Relaxed structures from a DFT study of a vacancy of Te beside a vacancy of Te in the same plane in free-standing monolayer GaTe

They can include metastable forms and reference structures, such as a clean host or a free molecule. Learned potentials proposed many of the starting structures, and made any amorphous part.

A slab (Ga72Te70), relaxed in r2SCAN+rVV10:
142
Lattice="24.3866 0 0 -12.1933 21.1194 0 0 0 21" pbc="T T F"
Te 0.096 2.231 7.825
Te -10.093 19.851 7.933
Te 2.06 5.847 8.039
Te 10.098 19.862 7.975
Te 4.074 2.359 8.084
Te 6.112 5.853 8.146
Te 0.002 9.432 8.078
Te 4.067 9.373 8.148
Te -2.032 12.931 8.143
Te 2.037 12.922 8.147
Te 6.088 12.877 8.129
Te 10.165 12.86 8.131
Te 14.246 12.859 8.141
Te -8.108 16.38 8.116
Te -4.057 16.434 8.143
Te 8.102 16.37 8.1
Te 12.2 16.37 8.074
Te -6.077 19.946 8.098
Te 12.241 2.348 8.218
Te 16.341 2.342 8.228
Te 20.461 2.333 8.214
Te 8.15 2.35 8.171
Te 10.186 5.844 8.194
Te 14.265 5.838 8.221
Te 18.325 5.814 8.199
Te 12.214 9.346 8.179
Te 16.284 9.344 8.205
Te -4.041 9.366 8.151
Te 8.138 9.357 8.158
Te -6.08 12.879 8.16
Te 0.007 16.445 8.159
Te 4.065 16.43 8.154
Te 6.112 19.945 8.156
Te -2.016 19.959 8.166
Te 2.051 19.959 8.178
Te -1.967 5.702 8.348
Ga 0.071 7.059 9.25
Ga 12.22 20.999 9.173
Ga 1.961 3.449 9.349
Ga -4.003 6.997 9.349
Ga 10.157 17.567 9.303
Ga 14.225 17.594 9.314
Ga -8.166 21.104 9.291
Ga 6.072 3.491 9.397
Ga 4.05 7 9.366
Ga 8.132 7.015 9.426
Ga -6.074 10.547 9.424
Ga 6.104 10.544 9.401
Ga 10.169 10.533 9.415
Ga 14.235 10.537 9.432
Ga -2.016 10.582 9.37
Ga 2.039 10.569 9.377
Ga 8.128 14.046 9.38
Ga -4.067 14.1 9.407
Ga 0.008 14.1 9.405
Ga 4.084 14.084 9.402
Ga 12.2 14.052 9.37
Ga 16.26 14.063 9.401
Ga -6.108 17.613 9.375
Ga -2.032 17.612 9.416
Ga 2.046 17.609 9.425
Ga 6.12 17.594 9.395
Ga -4.075 21.112 9.406
Ga 0.016 21.108 9.449
Ga 8.194 21.071 9.403
Ga 10.176 3.497 9.456
Ga 14.292 3.489 9.482
Ga 18.425 3.455 9.474
Ga 12.214 7.012 9.458
Ga 16.302 6.999 9.463
Ga 4.1 21.095 9.452
Ga -1.734 3.203 9.552
Ga 24.141 0.105 11.595
Ga 0.451 7.336 11.629
Ga 3.937 0.043 11.718
Ga 19.944 7.283 11.716
Ga 10.144 17.547 11.729
Ga 14.153 17.69 11.742
Ga 8.072 0.007 11.832
Ga 20.408 0.023 11.843
Ga -0.886 2.496 11.774
Ga 1.448 3.523 11.784
Ga 5.932 3.496 11.82
Ga 4.053 7.027 11.799
Ga 10.163 10.538 11.842
Ga -2.028 10.618 11.794
Ga 2.068 10.604 11.812
Ga 6.105 10.553 11.826
Ga 8.124 14.048 11.806
Ga -4.083 14.126 11.833
Ga 0.001 14.113 11.83
Ga 4.089 14.096 11.828
Ga 12.196 14.063 11.796
Ga 16.224 14.119 11.827
Ga -6.144 17.649 11.802
Ga -2.049 17.625 11.843
Ga 6.13 17.614 11.823
Ga 18.587 3.445 11.897
Ga 10.134 3.496 11.883
Ga 14.318 3.485 11.91
Ga 8.113 7.013 11.852
Ga 12.203 7.014 11.884
Ga 16.271 7.017 11.896
Ga 14.222 10.551 11.858
Ga 18.256 10.609 11.856
Ga 2.044 17.618 11.852
Ga 0 21.113 11.875
Ga 4.111 21.108 11.877
Te 3.753 2.396 12.932
Te -10.344 20.079 12.917
Te 20.784 2.386 13.017
Te 8.141 16.385 13.049
Te 12.185 16.417 13.011
Te -8.196 16.493 13.035
Te 10.179 19.835 13.02
Te -6.211 20.003 13.036
Te 12.216 2.341 13.132
Te 16.423 2.342 13.127
Te 8.029 2.351 13.088
Te 6.048 5.848 13.089
Te 1.974 5.864 13.085
Te 10.15 5.852 13.131
Te -4.032 9.432 13.129
Te -0.023 9.43 13.102
Te 4.056 9.376 13.067
Te 8.121 9.369 13.1
Te 12.197 9.373 13.122
Te 16.273 9.381 13.128
Te -2.042 12.937 13.085
Te 2.036 12.928 13.086
Te 6.096 12.889 13.091
Te 10.166 12.894 13.072
Te 14.221 12.905 13.092
Te -6.112 12.95 13.103
Te -0.007 16.447 13.1
Te 4.086 16.438 13.089
Te -4.106 16.47 13.083
Te -2.071 19.965 13.106
Te 2.048 19.954 13.13
Te 6.158 19.956 13.098
Te 14.253 5.846 13.16
Te 18.375 5.829 13.175

A slab (Ga72Te70, charge +1, net moment 1 μB), relaxed in r2SCAN+rVV10:
142
Lattice="24.3866 0 0 -12.1933 21.1194 0 0 0 21" pbc="T T F"
Te 0.07 2.266 7.788
Te 4.097 2.34 8.127
Te 2.058 5.857 8.103
Te 0.009 9.442 8.123
Te -10.107 19.875 8.062
Te -6.057 19.932 8.146
Te 10.12 19.877 8.089
Te 8.157 2.347 8.223
Te 20.431 2.326 8.221
Te 18.308 5.833 8.216
Te 6.116 5.859 8.205
Te -4.045 9.387 8.19
Te 4.072 9.374 8.216
Te 8.14 9.362 8.23
Te 12.21 9.355 8.243
Te -6.081 12.893 8.217
Te -2.023 12.934 8.2
Te 2.048 12.923 8.21
Te 6.099 12.881 8.213
Te 10.167 12.867 8.211
Te 14.244 12.868 8.21
Te -8.105 16.392 8.18
Te -4.046 16.431 8.203
Te 0.019 16.443 8.219
Te 4.077 16.428 8.222
Te 8.119 16.383 8.183
Te 12.204 16.372 8.151
Te 6.11 19.937 8.201
Te -2.004 19.955 8.22
Te 2.057 19.956 8.232
Te 12.239 2.349 8.266
Te 16.329 2.341 8.26
Te -1.992 5.75 8.328
Te 14.255 5.846 8.266
Te 10.183 5.85 8.253
Te 16.277 9.357 8.252
Ga -12.176 21.098 9.193
Ga 1.954 3.431 9.271
Ga 0.046 7.076 9.289
Ga 6.091 3.499 9.446
Ga -4.034 7.021 9.379
Ga 4.062 7.005 9.432
Ga -2.014 10.586 9.422
Ga 2.042 10.574 9.44
Ga -6.092 17.605 9.441
Ga 10.173 17.559 9.398
Ga 14.229 17.576 9.394
Ga -8.117 21.092 9.358
Ga -1.781 3.278 9.477
Ga 10.183 3.503 9.511
Ga 14.287 3.498 9.527
Ga 18.402 3.478 9.486
Ga 8.139 7.021 9.494
Ga 12.212 7.019 9.518
Ga 16.289 7.011 9.506
Ga 6.11 10.545 9.48
Ga 10.172 10.536 9.492
Ga 14.233 10.542 9.496
Ga -6.081 10.558 9.475
Ga -4.06 14.096 9.469
Ga 0.017 14.1 9.468
Ga 4.089 14.085 9.477
Ga 8.137 14.053 9.466
Ga 12.202 14.05 9.453
Ga 16.261 14.069 9.468
Ga -2.02 17.61 9.476
Ga 2.054 17.609 9.489
Ga 6.123 17.596 9.469
Ga -4.058 21.108 9.463
Ga 0.024 21.111 9.504
Ga 4.101 21.1 9.499
Ga 8.163 21.081 9.452
Ga 24.237 0.084 11.655
Ga -0.965 2.528 11.696
Ga 1.585 3.432 11.719
Ga 0.408 7.32 11.672
Ga 4.006 0.015 11.779
Ga 19.944 7.29 11.756
Ga -2.023 10.61 11.846
Ga 10.172 17.555 11.824
Ga 14.176 17.641 11.821
Ga 8.099 0 11.889
Ga 20.395 0.025 11.886
Ga 5.978 3.501 11.87
Ga 10.152 3.501 11.939
Ga 18.572 3.468 11.906
Ga 4.045 7.005 11.866
Ga 8.117 7.017 11.921
Ga 12.204 7.018 11.945
Ga 16.268 7.025 11.939
Ga 6.106 10.542 11.907
Ga 10.165 10.538 11.919
Ga 2.069 10.599 11.875
Ga 14.223 10.551 11.923
Ga 18.255 10.608 11.907
Ga -4.071 14.115 11.894
Ga 0.012 14.11 11.895
Ga 4.092 14.096 11.903
Ga 8.136 14.058 11.893
Ga 12.2 14.058 11.879
Ga 16.234 14.111 11.895
Ga -6.12 17.633 11.869
Ga -2.032 17.621 11.904
Ga 2.055 17.619 11.916
Ga 6.136 17.621 11.897
Ga 0.016 21.116 11.93
Ga 4.12 21.116 11.925
Ga 14.323 3.494 11.954
Te 3.783 2.375 12.977
Te 20.799 2.409 13.013
Te -10.3 20.068 12.97
Te 8.046 2.345 13.147
Te 1.91 5.766 13.083
Te 4.04 9.349 13.141
Te -2.03 12.923 13.146
Te 8.155 16.412 13.137
Te 12.199 16.417 13.109
Te -8.171 16.484 13.117
Te -4.086 16.459 13.149
Te 10.214 19.902 13.069
Te -6.174 19.987 13.115
Te 12.231 2.344 13.188
Te 16.441 2.354 13.166
Te 6.042 5.837 13.156
Te 14.26 5.849 13.212
Te 18.38 5.83 13.21
Te 10.152 5.851 13.196
Te -4.029 9.425 13.178
Te -0.019 9.406 13.159
Te 8.123 9.364 13.181
Te 12.201 9.372 13.193
Te 16.278 9.379 13.185
Te -6.102 12.944 13.166
Te 2.04 12.919 13.158
Te 6.1 12.888 13.168
Te 10.171 12.894 13.16
Te 14.231 12.904 13.166
Te 0.006 16.445 13.166
Te 4.096 16.442 13.163
Te -2.051 19.963 13.167
Te 2.065 19.961 13.187
Te 6.169 19.971 13.166

A slab (Ga72Te70, charge +1, net moment 1 μB), relaxed in r2SCAN+rVV10:
142
Lattice="24.3866 0 0 -12.1933 21.1194 0 0 0 21" pbc="T T F"
Te -2.118 5.934 7.8
Te -0.096 2.409 8.016
Te 18.171 5.872 8.046
Te 20.28 2.438 8.128
Te -4.098 9.437 8.063
Te 0.02 9.439 8.077
Te 16.206 9.425 8.147
Te -2.022 12.934 8.138
Te 4.084 2.308 8.162
Te 8.118 2.341 8.202
Te 12.16 2.352 8.204
Te 16.202 2.35 8.154
Te 2.016 5.828 8.164
Te 6.063 5.872 8.224
Te 10.109 5.878 8.227
Te 14.151 5.88 8.175
Te 4.067 9.372 8.234
Te 12.152 9.409 8.221
Te -6.111 12.925 8.179
Te 2.058 12.927 8.202
Te 14.2 12.938 8.214
Te -8.121 16.433 8.202
Te -4.047 16.423 8.188
Te 0.022 16.432 8.204
Te 12.182 16.45 8.225
Te 4.092 16.451 8.236
Te -6.053 19.92 8.165
Te -2.012 19.943 8.203
Te 2.04 19.95 8.206
Te -10.128 19.961 8.207
Te 6.103 19.986 8.186
Te 10.167 19.992 8.219
Te 8.108 9.399 8.25
Te 6.104 12.92 8.266
Te 10.142 12.93 8.252
Te 8.141 16.463 8.256
Ga -0.157 7.025 9.135
Ga 20.252 7.044 9.205
Ga 0.019 0.11 9.341
Ga 1.97 3.431 9.316
Ga -2.046 3.69 9.303
Ga -2.046 10.569 9.335
Ga 20.307 0.104 9.401
Ga 6.084 3.512 9.447
Ga 14.193 3.535 9.444
Ga 18.215 3.564 9.383
Ga 16.199 7.07 9.382
Ga 2.024 10.573 9.431
Ga 18.271 10.559 9.391
Ga -4.056 14.072 9.431
Ga 0.003 14.081 9.447
Ga -8.058 21.091 9.446
Ga 12.203 0.006 9.468
Ga 16.255 0.025 9.453
Ga 10.137 3.524 9.476
Ga 4.01 7.015 9.466
Ga 8.09 7.049 9.499
Ga 12.146 7.057 9.472
Ga 6.084 10.567 9.515
Ga 10.139 10.581 9.507
Ga 14.197 10.584 9.458
Ga -8.133 14.085 9.465
Ga 4.07 14.107 9.501
Ga 8.129 14.116 9.525
Ga 12.181 14.105 9.494
Ga -10.153 17.602 9.455
Ga -6.073 17.59 9.456
Ga -2.018 17.595 9.461
Ga 2.042 17.611 9.479
Ga 6.109 17.659 9.493
Ga 10.174 17.653 9.491
Ga -4.047 21.107 9.459
Ga 21.717 4.575 11.551
Ga 20.389 6.813 11.641
Ga 0.101 7.047 11.558
Ga 1.759 2.963 11.734
Ga 20.426 0.204 11.817
Ga 0.315 0.454 11.786
Ga 18.223 3.578 11.819
Ga 16.217 7.073 11.807
Ga -2.024 10.504 11.757
Ga 18.321 10.469 11.819
Ga 12.223 0.003 11.894
Ga 16.298 0.031 11.881
Ga 6.052 3.498 11.873
Ga 10.132 3.518 11.902
Ga 14.208 3.534 11.872
Ga 3.939 6.92 11.899
Ga 8.071 7.042 11.928
Ga 12.154 7.054 11.899
Ga 2.04 10.542 11.858
Ga 6.072 10.543 11.944
Ga 10.141 10.58 11.935
Ga 14.209 10.583 11.885
Ga -4.042 14.034 11.857
Ga -8.109 14.052 11.892
Ga 0.002 14.054 11.874
Ga 4.074 14.104 11.927
Ga 12.186 14.115 11.922
Ga -10.142 17.604 11.882
Ga -6.058 17.568 11.883
Ga -2.011 17.582 11.888
Ga 2.053 17.607 11.905
Ga 6.144 17.697 11.921
Ga 10.237 17.763 11.92
Ga -8.024 21.064 11.876
Ga -4.032 21.1 11.886
Ga 8.144 14.144 11.953
Te 1.716 5.508 12.917
Te 20.462 2.64 12.965
Te 18.289 5.926 13.03
Te -3.975 9.157 12.951
Te -0.032 9.23 13.017
Te 10.378 20.281 12.973
Te 3.981 2.3 13.077
Te 8.087 2.33 13.147
Te 12.185 2.355 13.149
Te 16.26 2.379 13.133
Te 14.22 5.886 13.12
Te 16.26 9.388 13.105
Te -6.054 12.822 13.106
Te -2.021 12.809 13.098
Te -8.103 16.419 13.142
Te -4.034 16.373 13.137
Te 0.018 16.399 13.147
Te -1.998 19.933 13.148
Te -10.13 20.007 13.068
Te 6.217 20.093 13.124
Te 6.004 5.824 13.163
Te 10.119 5.865 13.168
Te 3.991 9.296 13.15
Te 8.106 9.383 13.2
Te 12.188 9.399 13.166
Te 2.023 12.875 13.151
Te 6.093 12.919 13.19
Te 10.163 12.936 13.198
Te 14.227 12.924 13.161
Te 4.105 16.474 13.17
Te 8.189 16.548 13.174
Te 12.212 16.488 13.167
Te -6.033 19.903 13.165
Te 2.077 19.963 13.152

A slab (Ga72Te70), relaxed in HSE06:
142
Lattice="24.5458 0 0 -12.2729 21.2573 0 0 0 21" pbc="T T F"
Te -2.12 5.961 7.833
Te -0.078 2.404 8.009
Te 18.29 5.896 8.004
Te -4.122 9.486 8.024
Te 4.087 2.314 8.097
Te 16.311 2.357 8.125
Te 20.419 2.439 8.111
Te 2.036 5.813 8.135
Te 14.239 5.91 8.134
Te 0.029 9.481 8.057
Te 16.315 9.479 8.116
Te -6.149 12.997 8.146
Te -2.029 12.997 8.115
Te -4.069 16.515 8.147
Te -6.102 20.045 8.135
Te -10.2 20.093 8.115
Te 8.162 2.347 8.159
Te 12.236 2.355 8.159
Te 6.093 5.894 8.185
Te 10.169 5.908 8.181
Te 4.095 9.417 8.206
Te 8.159 9.453 8.214
Te 12.229 9.468 8.181
Te 2.078 13.001 8.172
Te 6.15 13.001 8.234
Te 10.211 13.018 8.218
Te 14.291 13.022 8.177
Te -8.177 16.535 8.163
Te 0.027 16.525 8.171
Te 4.127 16.553 8.204
Te 8.209 16.578 8.234
Te 12.261 16.57 8.19
Te -2.024 20.059 8.159
Te 2.06 20.07 8.172
Te 6.163 20.115 8.172
Te 10.265 20.139 8.171
Ga -0.11 7.046 9.113
Ga 20.37 7.086 9.19
Ga 18.345 3.577 9.345
Ga -2.03 3.665 9.288
Ga 16.307 7.101 9.332
Ga -2.056 10.611 9.3
Ga 16.372 0.014 9.413
Ga 0.053 0.085 9.406
Ga 20.484 0.089 9.382
Ga 1.998 3.418 9.4
Ga 6.089 3.504 9.393
Ga 10.193 3.534 9.419
Ga 14.281 3.547 9.392
Ga 4.021 7.033 9.425
Ga 8.129 7.079 9.448
Ga 12.217 7.096 9.418
Ga 2.045 10.63 9.396
Ga 18.4 10.616 9.35
Ga 14.288 10.653 9.41
Ga -8.185 14.178 9.416
Ga -4.081 14.153 9.387
Ga 0.009 14.159 9.407
Ga 12.263 14.215 9.449
Ga -6.114 17.697 9.403
Ga -2.031 17.698 9.412
Ga 2.062 17.715 9.436
Ga -10.217 17.753 9.401
Ga -8.147 21.231 9.389
Ga -4.079 21.235 9.404
Ga 0.009 21.251 9.416
Ga 6.121 10.628 9.471
Ga 10.203 10.65 9.459
Ga 4.103 14.194 9.46
Ga 8.187 14.216 9.484
Ga 6.159 17.77 9.459
Ga 10.253 17.806 9.459
Ga 21.782 4.543 11.527
Ga 20.496 6.82 11.643
Ga 0.219 7.111 11.557
Ga -2.037 10.544 11.75
Ga 20.578 0.192 11.827
Ga 0.337 0.531 11.832
Ga 1.687 2.875 11.809
Ga 6.054 3.487 11.845
Ga 14.284 3.548 11.845
Ga 18.322 3.593 11.808
Ga 16.313 7.106 11.784
Ga 18.451 10.521 11.805
Ga -4.068 14.115 11.839
Ga 16.402 0.019 11.866
Ga 10.184 3.529 11.871
Ga 3.953 6.932 11.885
Ga 8.109 7.071 11.902
Ga 12.22 7.094 11.871
Ga 2.066 10.607 11.85
Ga 6.111 10.605 11.926
Ga 10.206 10.65 11.912
Ga 14.301 10.654 11.862
Ga -8.161 14.147 11.869
Ga 0.005 14.131 11.86
Ga 4.107 14.193 11.913
Ga 8.205 14.248 11.938
Ga 12.268 14.23 11.903
Ga -6.099 17.676 11.855
Ga -2.026 17.685 11.866
Ga 2.068 17.711 11.889
Ga -10.205 17.762 11.854
Ga 6.19 17.808 11.912
Ga 10.322 17.938 11.913
Ga -8.109 21.205 11.851
Ga -4.066 21.228 11.857
Ga 0.022 21.248 11.869
Te -4.003 9.195 12.941
Te 20.536 2.634 12.984
Te 1.754 5.534 12.953
Te 18.371 5.953 13.02
Te -0.013 9.305 13.012
Te 10.448 20.433 13.027
Te 4.019 2.297 13.088
Te 8.133 2.336 13.102
Te 12.251 2.361 13.112
Te 16.341 2.386 13.104
Te 6.044 5.84 13.131
Te 10.177 5.893 13.13
Te 14.294 5.917 13.083
Te 4.027 9.343 13.124
Te 16.362 9.441 13.071
Te 12.265 9.455 13.131
Te -6.096 12.896 13.075
Te -2.035 12.879 13.068
Te 2.046 12.957 13.13
Te 14.319 13.009 13.128
Te -8.159 16.526 13.102
Te -4.062 16.471 13.106
Te 0.016 16.496 13.118
Te 4.133 16.574 13.149
Te 12.302 16.612 13.14
Te 8.258 16.665 13.148
Te -6.081 20.027 13.116
Te -10.19 20.13 13.088
Te -2.017 20.052 13.115
Te 2.081 20.083 13.123
Te 6.247 20.214 13.107
Te 8.161 9.434 13.165
Te 6.141 13.001 13.163
Te 10.236 13.022 13.167

A slab (Ga72Te70, net moment 2 μB), relaxed in HSE06:
142
Lattice="24.5458 0 0 -12.2729 21.2573 0 0 0 21" pbc="T T F"
Te 0.064 2.246 7.761
Te -10.173 19.987 8.047
Te 4.102 2.363 8.135
Te -2.022 5.757 8.107
Te 10.168 19.971 8.056
Te 20.541 2.308 8.172
Te 2.008 5.911 8.162
Te 4.071 9.423 8.246
Te -4.057 9.456 8.209
Te -0.025 9.495 8.171
Te 6.117 12.946 8.244
Te 10.22 12.929 8.24
Te 14.334 12.935 8.235
Te -6.121 12.974 8.232
Te -2.045 13.037 8.209
Te 2.037 12.997 8.233
Te -8.163 16.491 8.191
Te 4.084 16.523 8.239
Te 8.153 16.464 8.195
Te 12.276 16.455 8.159
Te -4.084 16.554 8.218
Te 0.008 16.564 8.238
Te 6.131 20.049 8.204
Te -6.111 20.076 8.168
Te -2.029 20.102 8.246
Te 8.191 2.378 8.257
Te 12.309 2.378 8.298
Te 16.429 2.362 8.269
Te 6.113 5.905 8.258
Te 10.235 5.895 8.308
Te 14.36 5.889 8.309
Te 18.454 5.876 8.252
Te 8.173 9.411 8.277
Te 12.284 9.404 8.286
Te 16.387 9.409 8.267
Te 2.06 20.095 8.253
Ga 12.272 21.205 9.155
Ga 1.927 3.446 9.256
Ga -0.088 7.082 9.314
Ga -1.822 3.347 9.376
Ga -3.973 7.038 9.358
Ga -6.146 17.729 9.445
Ga 10.226 17.655 9.385
Ga 14.312 17.684 9.387
Ga -8.199 21.24 9.357
Ga 8.216 21.206 9.419
Ga 8.173 0.002 9.48
Ga 12.29 0.003 9.521
Ga 6.098 3.523 9.471
Ga 10.237 3.527 9.543
Ga 14.385 3.521 9.548
Ga 18.539 3.489 9.477
Ga 4.027 7.049 9.481
Ga 8.16 7.057 9.538
Ga 16.429 7.055 9.536
Ga -6.111 10.613 9.482
Ga 2.025 10.627 9.466
Ga 6.115 10.594 9.51
Ga 10.226 10.586 9.522
Ga 14.337 10.592 9.516
Ga -2.04 10.682 9.461
Ga 8.172 14.124 9.48
Ga 12.276 14.123 9.462
Ga -4.092 14.199 9.474
Ga 0 14.201 9.48
Ga 4.088 14.164 9.492
Ga 16.369 14.151 9.474
Ga -2.045 17.737 9.487
Ga 2.058 17.732 9.498
Ga 6.146 17.697 9.468
Ga 4.126 21.247 9.501
Ga 12.298 7.054 9.557
Ga 24.368 0.086 11.631
Ga -1.038 2.566 11.638
Ga 1.547 3.494 11.722
Ga 3.992 0.043 11.805
Ga -3.806 7.194 11.825
Ga -0.303 7.2 11.781
Ga 10.231 17.657 11.837
Ga 14.256 17.762 11.839
Ga 8.132 0.019 11.932
Ga 20.533 0 11.879
Ga 5.973 3.534 11.921
Ga 18.74 3.519 11.919
Ga 3.912 7.034 11.936
Ga -6.12 10.643 11.935
Ga 2.014 10.634 11.919
Ga -2.045 10.731 11.915
Ga 8.172 14.13 11.933
Ga 12.278 14.133 11.915
Ga -4.107 14.228 11.926
Ga 0 14.222 11.933
Ga 4.088 14.175 11.945
Ga 16.348 14.194 11.927
Ga 6.163 17.724 11.922
Ga -6.179 17.766 11.898
Ga -2.058 17.753 11.94
Ga 12.286 0.014 11.974
Ga 16.431 0.02 11.954
Ga 10.208 3.528 11.997
Ga 14.437 3.527 12.002
Ga 8.122 7.05 11.992
Ga 12.314 7.052 12.011
Ga 16.517 7.054 11.99
Ga 6.099 10.585 11.963
Ga 10.223 10.588 11.975
Ga 14.344 10.594 11.97
Ga 2.065 17.75 11.951
Te 3.754 2.413 12.996
Te 20.957 2.384 12.995
Te 1.682 5.847 13.02
Te -10.399 20.205 12.972
Te 18.728 5.913 13.121
Te 12.271 16.516 13.118
Te -8.238 16.594 13.13
Te 10.279 20.015 13.065
Te -6.246 20.138 13.129
Te 8.074 2.374 13.184
Te 12.316 2.373 13.224
Te 16.584 2.39 13.181
Te 5.996 5.88 13.191
Te 10.211 5.892 13.238
Te 14.426 5.894 13.239
Te 4.01 9.403 13.186
Te 8.151 9.421 13.226
Te 12.29 9.429 13.234
Te 16.424 9.432 13.215
Te -4.031 9.479 13.168
Te -0.064 9.464 13.159
Te -6.136 13.019 13.178
Te 2.024 12.997 13.182
Te 6.116 12.962 13.197
Te 10.229 12.969 13.19
Te 14.329 12.976 13.188
Te -2.055 13.066 13.187
Te 4.111 16.547 13.186
Te 8.2 16.509 13.15
Te -4.132 16.592 13.17
Te 0.001 16.578 13.191
Te -2.076 20.111 13.195
Te 2.087 20.111 13.209
Te 6.213 20.094 13.17

A slab (Ga72Te70, charge -1, net moment 1 μB), relaxed in r2SCAN+rVV10:
142
Lattice="24.3866 0 0 -12.1933 21.1194 0 0 0 21" pbc="T T F"
Te 0.062 2.235 7.76
Te -10.107 19.861 8.041
Te 4.067 2.366 8.143
Te -2.016 5.752 8.095
Te 10.103 19.844 8.062
Te 20.413 2.302 8.184
Te 1.932 5.9 8.2
Te -4.02 9.383 8.208
Te -0.04 9.413 8.181
Te -6.078 12.893 8.238
Te 2.016 12.914 8.242
Te -2.034 12.963 8.211
Te 12.196 16.347 8.168
Te -8.11 16.388 8.199
Te 8.096 16.353 8.209
Te -4.059 16.461 8.225
Te 0.008 16.47 8.247
Te 6.091 19.926 8.214
Te -6.073 19.961 8.174
Te 8.135 2.376 8.273
Te 12.231 2.377 8.318
Te 16.331 2.363 8.283
Te 6.049 5.877 8.291
Te 10.164 5.867 8.343
Te 14.28 5.862 8.341
Te 18.377 5.868 8.27
Te 8.112 9.35 8.305
Te 12.206 9.343 8.312
Te 16.29 9.345 8.279
Te 4.028 9.354 8.265
Te 10.152 12.841 8.26
Te 14.243 12.848 8.25
Te 6.068 12.856 8.264
Te 4.055 16.419 8.252
Te -2.017 19.987 8.261
Te 2.048 19.98 8.267
Ga 12.196 21.079 9.173
Ga 1.897 3.448 9.271
Ga 4.038 -0.001 9.362
Ga -1.803 3.395 9.356
Ga 10.159 17.547 9.395
Ga 14.22 17.58 9.395
Ga 8.166 21.084 9.429
Ga 8.114 0.014 9.497
Ga 12.21 0.017 9.541
Ga 16.299 0.008 9.516
Ga 6.047 3.506 9.493
Ga 18.434 3.5 9.492
Ga -3.925 7.015 9.513
Ga 3.948 6.992 9.514
Ga -0.134 7.054 9.49
Ga -6.042 10.534 9.487
Ga 1.977 10.547 9.477
Ga 6.052 10.514 9.535
Ga 14.262 10.516 9.538
Ga -2.029 10.611 9.472
Ga 8.111 14.027 9.501
Ga 12.2 14.03 9.48
Ga -8.114 14.059 9.488
Ga -4.062 14.113 9.482
Ga -0.008 14.114 9.49
Ga 4.047 14.069 9.509
Ga -6.109 17.627 9.455
Ga -2.033 17.632 9.501
Ga 2.043 17.628 9.512
Ga 6.104 17.59 9.483
Ga 10.167 3.509 9.571
Ga 14.301 3.506 9.572
Ga 8.087 7.01 9.572
Ga 12.228 7.008 9.59
Ga 16.365 7.005 9.563
Ga 10.157 10.513 9.55
Ga 24.196 0.147 11.618
Ga -1.054 2.573 11.589
Ga 1.484 3.488 11.704
Ga 3.959 0.064 11.784
Ga 10.165 17.545 11.82
Ga 14.159 17.662 11.821
Ga 8.073 0.032 11.924
Ga 16.331 0.04 11.942
Ga 20.402 0.009 11.863
Ga 5.913 3.52 11.915
Ga 18.648 3.529 11.909
Ga -3.377 7.045 11.911
Ga -0.714 7.048 11.889
Ga 3.765 6.968 11.942
Ga -6.031 10.546 11.912
Ga 1.949 10.535 11.901
Ga -2.032 10.67 11.905
Ga 8.109 14.031 11.927
Ga 12.204 14.036 11.907
Ga -8.133 14.099 11.914
Ga -4.077 14.144 11.908
Ga -0.007 14.136 11.916
Ga 4.043 14.074 11.935
Ga -2.046 17.648 11.929
Ga 2.051 17.648 11.939
Ga 6.12 17.614 11.911
Ga -6.143 17.666 11.881
Ga 12.208 0.029 11.968
Ga 10.138 3.513 11.998
Ga 14.361 3.515 11.999
Ga 8.036 7.002 12.001
Ga 12.259 7.004 12.018
Ga 16.52 6.997 11.99
Ga 6.028 10.498 11.962
Ga 10.154 10.511 11.977
Ga 14.276 10.511 11.965
Te -10.344 20.094 12.95
Te 3.701 2.414 12.982
Te 20.842 2.38 12.981
Te 1.515 5.804 13.015
Te 10.216 19.889 13.047
Te 18.742 5.887 13.109
Te -3.983 9.394 13.143
Te -0.088 9.383 13.143
Te 8.146 16.402 13.141
Te 12.194 16.41 13.107
Te -8.188 16.495 13.115
Te -6.217 20.022 13.12
Te 8.011 2.37 13.186
Te 12.242 2.372 13.226
Te 16.498 2.389 13.177
Te 5.899 5.848 13.187
Te 10.142 5.863 13.24
Te 14.384 5.867 13.232
Te 3.948 9.336 13.186
Te 8.086 9.362 13.232
Te 12.219 9.371 13.238
Te 16.348 9.369 13.209
Te -6.085 12.926 13.157
Te 1.993 12.901 13.166
Te 6.062 12.872 13.193
Te 10.162 12.885 13.188
Te 14.245 12.889 13.181
Te -2.045 13 13.178
Te 4.08 16.441 13.177
Te -4.112 16.498 13.159
Te 0.002 16.483 13.182
Te -2.065 19.994 13.189
Te 2.078 19.995 13.202
Te 6.174 19.97 13.162
